Relaxed crystal structures

Mg3(AsO4)2 (P21/c), relaxed in HSE06:
{"group": "P2_1/n", "cell": {"a": 7.867, "b": 8.364, "c": 5.304, "beta": 95.85}, "sites": [["Mg", "4e", 0.6036, 0.1433, 0.0967], ["Mg", "2d", 0, 0, 0.5], ["As", "4e", 0.1972, 0.1958, 0.0413], ["O", "4e", 0.0467, 0.1476, 0.8049], ["O", "4e", 0.1178, 0.1989, 0.3216], ["O", "4e", 0.2604, 0.3736, 0.9288], ["O", "4e", 0.3612, 0.0665, 0.0594]]}

Sr2Si3O8 (P21/c), relaxed in HSE06:
{"group": "P2_1/c", "cell": {"a": 12.508, "b": 4.714, "c": 13.23, "beta": 99.34}, "sites": [["Sr", "4e", 0.8586, 0.3554, 0.0412], ["Sr", "4e", 0.5801, 0.7858, 0.4135], ["Si", "4e", 0.9559, 0.3134, 0.2986], ["Si", "4e", 0.7108, 0.302, 0.278], ["Si", "4e", 0.6406, 0.8008, 0.1462], ["O", "4e", -0.0146, 0.2073, 0.4124], ["O", "4e", 0.986, 0.6487, 0.2876], ["O", "4e", 0.8295, 0.2869, 0.2427], ["O", "4e", 0.7124, 0.2035, 0.392], ["O", "4e", 0.666, 0.6278, 0.2579], ["O", "4e", 0.6298, 0.1281, 0.1896], ["O", "4e", 0.7311, 0.7588, 0.0749], ["O", "4e", 0.5222, 0.7334, 0.0854]]}

Ca2Si3O8 (P21/c), relaxed in HSE06:
{"group": "P2_1/c", "cell": {"a": 12.288, "b": 4.794, "c": 12.475, "beta": 98.27}, "sites": [["Ca", "4e", 0.8605, 0.4226, 0.0381], ["Ca", "4e", 0.5879, 0.8346, 0.4202], ["Si", "4e", 0.9538, 0.3216, 0.298], ["Si", "4e", 0.7084, 0.2999, 0.2817], ["Si", "4e", 0.6355, 0.795, 0.1499], ["O", "4e", -0.02, 0.2005, 0.4161], ["O", "4e", 0.9868, 0.6513, 0.2921], ["O", "4e", 0.8266, 0.3087, 0.2362], ["O", "4e", 0.7208, 0.1804, 0.4006], ["O", "4e", 0.6577, 0.6181, 0.2678], ["O", "4e", 0.6252, 0.1176, 0.1944], ["O", "4e", 0.7283, 0.7449, 0.0746], ["O", "4e", 0.5182, 0.7202, 0.0837]]}

Ca2Si3O8 (P21/c), relaxed in HSEsol:
{"group": "P2_1/c", "cell": {"a": 12.128, "b": 4.746, "c": 12.379, "beta": 98.53}, "sites": [["Ca", "4e", 0.8605, 0.4204, 0.0388], ["Ca", "4e", 0.5863, 0.8301, 0.4197], ["Si", "4e", 0.9539, 0.3268, 0.2983], ["Si", "4e", 0.7068, 0.3033, 0.2816], ["Si", "4e", 0.6338, 0.8, 0.149], ["O", "4e", -0.0194, 0.2035, 0.4169], ["O", "4e", 0.9858, 0.6597, 0.2928], ["O", "4e", 0.8255, 0.3107, 0.2352], ["O", "4e", 0.7203, 0.1796, 0.4005], ["O", "4e", 0.6567, 0.6247, 0.2679], ["O", "4e", 0.6215, 0.1251, 0.1927], ["O", "4e", 0.7278, 0.7485, 0.0742], ["O", "4e", 0.5153, 0.7245, 0.0822]]}

Sr2Si3O8 (P21/c), relaxed in HSE06:
{"group": "P2_1/c", "cell": {"a": 12.007, "b": 4.629, "c": 13.454, "beta": 93}, "sites": [["Sr", "4e", 0.0872, 0.2099, 0.1034], ["Sr", "4e", 0.3589, 0.713, 0.0308], ["Si", "4e", 0.1394, 0.173, 0.3844], ["Si", "4e", 0.2181, 0.6722, 0.2711], ["Si", "4e", 0.4727, 0.6684, 0.3152], ["O", "4e", 0.0179, 0.2531, 0.4184], ["O", "4e", 0.1295, 0.6609, 0.84], ["O", "4e", 0.174, 0.1612, 0.7803], ["O", "4e", 0.2209, 0.7336, 0.6588], ["O", "4e", 0.2307, 0.2034, 0.4743], ["O", "4e", 0.3392, 0.6976, 0.333], ["O", "4e", 0.464, 0.2409, 0.5837], ["O", "4e", 0.4989, 0.6678, 0.7111]]}

Ca2Si3O8 (P21/c), relaxed in HSE06:
{"group": "P2_1/c", "cell": {"a": 11.672, "b": 4.734, "c": 12.71, "beta": 91.23}, "sites": [["Ca", "4e", 0.0968, 0.1551, 0.0968], ["Ca", "4e", 0.3594, 0.6425, 0.0247], ["Si", "4e", 0.1312, 0.1667, 0.3782], ["Si", "4e", 0.2127, 0.67, 0.264], ["Si", "4e", 0.4698, 0.6633, 0.3165], ["O", "4e", 0.0124, 0.2689, 0.4231], ["O", "4e", 0.1153, 0.6552, 0.8287], ["O", "4e", 0.1663, 0.1575, 0.7684], ["O", "4e", 0.2306, 0.7209, 0.6483], ["O", "4e", 0.2268, 0.1832, 0.4694], ["O", "4e", 0.3311, 0.6864, 0.3362], ["O", "4e", 0.4717, 0.2258, 0.5785], ["O", "4e", 0.4983, 0.6656, 0.7083]]}

Ca2Hf3O8 (C2/m), relaxed in HSE06:
{"group": "C2/m", "cell": {"a": 11.314, "b": 6.454, "c": 5.39, "beta": 110.79}, "sites": [["Ca", "4i", 0.7199, 0, 0.6514], ["Hf", "2c", 0, 0, 0.5], ["Hf", "4g", 0, 0.2635, 0], ["O", "8j", 0.1096, 0.2189, 0.3956], ["O", "4i", 0.1004, 0, 0.9112], ["O", "4i", 0.6032, 0, 0.9332]]}

Ca2Si3O8 (P21/c), relaxed in HSE06:
{"group": "P2_1/c", "cell": {"a": 7.365, "b": 5.446, "c": 21.733, "beta": 99.86}, "sites": [["Ca", "4e", 0.8975, 0.2506, 0.0403], ["Ca", "4e", 0.3931, 0.2502, 0.0404], ["Si", "4e", 0.2147, 0.7504, 0.1011], ["Si", "4e", 0.6386, 0.7504, 0.1], ["Si", "4e", 0.9813, 0.754, 0.2092], ["O", "4e", 0.1395, 0.7495, 0.1668], ["O", "4e", 0.7837, 0.7497, 0.1648], ["O", "4e", 0.4379, 0.7508, 0.1217], ["O", "4e", 0.1521, 0.9873, 0.0582], ["O", "4e", 0.1525, 0.5136, 0.0581], ["O", "4e", 0.656, 0.9876, 0.0569], ["O", "4e", 0.6556, 0.5131, 0.0569], ["O", "4e", -0.0007, 0.0083, 0.2483]]}

Ca2Si3O8 (P-1), relaxed in HSE06:
{"group": "P-1", "cell": {"a": 7.362, "b": 10.977, "c": 11.901, "alpha": 74.28, "beta": 99.07, "gamma": 89.98}, "sites": [["Ca", "2i", 0.8934, 0.1105, 0.0655], ["Ca", "2i", 0.3886, 0.1185, 0.06], ["Ca", "2i", 0.9058, 0.6015, 0.1123], ["Ca", "2i", 0.3998, 0.6053, 0.1124], ["Si", "2i", 0.2168, 0.8392, 0.2039], ["Si", "2i", 0.6373, 0.8391, 0.2031], ["Si", "2i", 0.2078, 0.3182, 0.1761], ["Si", "2i", 0.6328, 0.3202, 0.1737], ["Si", "2i", 0.9682, 0.8888, 0.368], ["Si", "2i", 0.9639, 0.174, 0.3499], ["O", "2i", 0.136, 0.8308, 0.3253], ["O", "2i", 0.7832, 0.8264, 0.324], ["O", "2i", 0.1312, 0.2514, 0.2988], ["O", "2i", 0.7755, 0.2566, 0.2956], ["O", "2i", 0.4385, 0.8261, 0.2471], ["O", "2i", 0.4298, 0.2852, 0.2096], ["O", "2i", 0.1585, 0.9732, 0.1059], ["O", "2i", 0.155, 0.7287, 0.1426], ["O", "2i", 0.1338, 0.2501, 0.0739], ["O", "2i", 0.1615, 0.4675, 0.1313], ["O", "2i", 0.6466, 0.9738, 0.1071], ["O", "2i", 0.664, 0.7305, 0.138], ["O", "2i", 0.6544, 0.2501, 0.0726], ["O", "2i", 0.6529, 0.4698, 0.1276], ["O", "2i", 0.9502, 0.0428, 0.3084], ["O", "2i", 0.0025, 0.8597, 0.5089]]}

Sr2Si3O8 (P-1), relaxed in HSE06:
{"group": "P-1", "cell": {"a": 7.552, "b": 11.466, "c": 11.997, "alpha": 73.65, "beta": 99.06, "gamma": 89.98}, "sites": [["Sr", "2i", 0.8935, 0.1134, 0.0676], ["Sr", "2i", 0.39, 0.1193, 0.0629], ["Sr", "2i", 0.9087, 0.5961, 0.1338], ["Sr", "2i", 0.4045, 0.6001, 0.1289], ["Si", "2i", 0.2196, 0.8423, 0.2113], ["Si", "2i", 0.6344, 0.8417, 0.2121], ["Si", "2i", 0.2093, 0.3156, 0.1779], ["Si", "2i", 0.6292, 0.3158, 0.1783], ["Si", "2i", 0.9658, 0.8907, 0.371], ["Si", "2i", 0.9609, 0.1675, 0.3484], ["O", "2i", 0.1304, 0.8357, 0.3286], ["O", "2i", 0.7821, 0.8324, 0.3301], ["O", "2i", 0.1237, 0.2392, 0.2932], ["O", "2i", 0.7733, 0.2435, 0.2952], ["O", "2i", 0.4375, 0.8347, 0.2545], ["O", "2i", 0.4279, 0.2823, 0.2127], ["O", "2i", 0.1595, 0.9695, 0.1113], ["O", "2i", 0.1629, 0.7328, 0.1554], ["O", "2i", 0.1387, 0.2616, 0.0686], ["O", "2i", 0.1652, 0.4582, 0.1484], ["O", "2i", 0.6469, 0.969, 0.1133], ["O", "2i", 0.6616, 0.7326, 0.1549], ["O", "2i", 0.648, 0.258, 0.0719], ["O", "2i", 0.6555, 0.4591, 0.1443], ["O", "2i", 0.9484, 0.0391, 0.3125], ["O", "2i", 0.0021, 0.861, 0.5115]]}

Sr2Si3O8 (P21/c), relaxed in HSE06:
{"group": "P2_1/c", "cell": {"a": 14.049, "b": 4.616, "c": 13.474, "beta": 121.74}, "sites": [["Sr", "4e", 0.086, 0.208, 0.8958], ["Sr", "4e", 0.3581, 0.7181, 0.958], ["Si", "4e", 0.1403, 0.2023, 0.2032], ["Si", "4e", 0.2182, 0.6983, 0.1284], ["Si", "4e", 0.4733, 0.6781, 0.3017], ["O", "4e", 0.0186, 0.2882, 0.1761], ["O", "4e", 0.1288, 0.6318, 0.6515], ["O", "4e", 0.1747, 0.1354, 0.6162], ["O", "4e", 0.222, 0.7102, 0.518], ["O", "4e", 0.2316, 0.2226, 0.3393], ["O", "4e", 0.3395, 0.7226, 0.2515], ["O", "4e", 0.4632, 0.239, 0.5647], ["O", "4e", 0.5037, 0.6617, 0.7135]]}

Sr2Si3O8 (P21), relaxed in HSE06:
{"group": "P2_1", "cell": {"a": 12.052, "b": 4.657, "c": 6.734, "beta": 93.37}, "sites": [["Sr", "2a", 0.085, 0.235, 0.2083], ["Sr", "2a", 0.3624, 0.8387, 0.0713], ["Si", "2a", 0.1387, 0.1927, 0.7673], ["Si", "2a", 0.2175, 0.6953, 0.5426], ["Si", "2a", 0.4697, 0.7633, 0.6307], ["O", "2a", 0.0177, 0.2711, 0.835], ["O", "2a", 0.1269, 0.8636, 0.673], ["O", "2a", 0.1755, 0.3628, 0.5634], ["O", "2a", 0.2208, 0.7836, 0.3174], ["O", "2a", 0.2288, 0.2117, 0.9496], ["O", "2a", 0.3376, 0.7287, 0.6698], ["O", "2a", 0.4694, 0.3671, 0.168], ["O", "2a", 0.4802, 0.949, 0.4268]]}
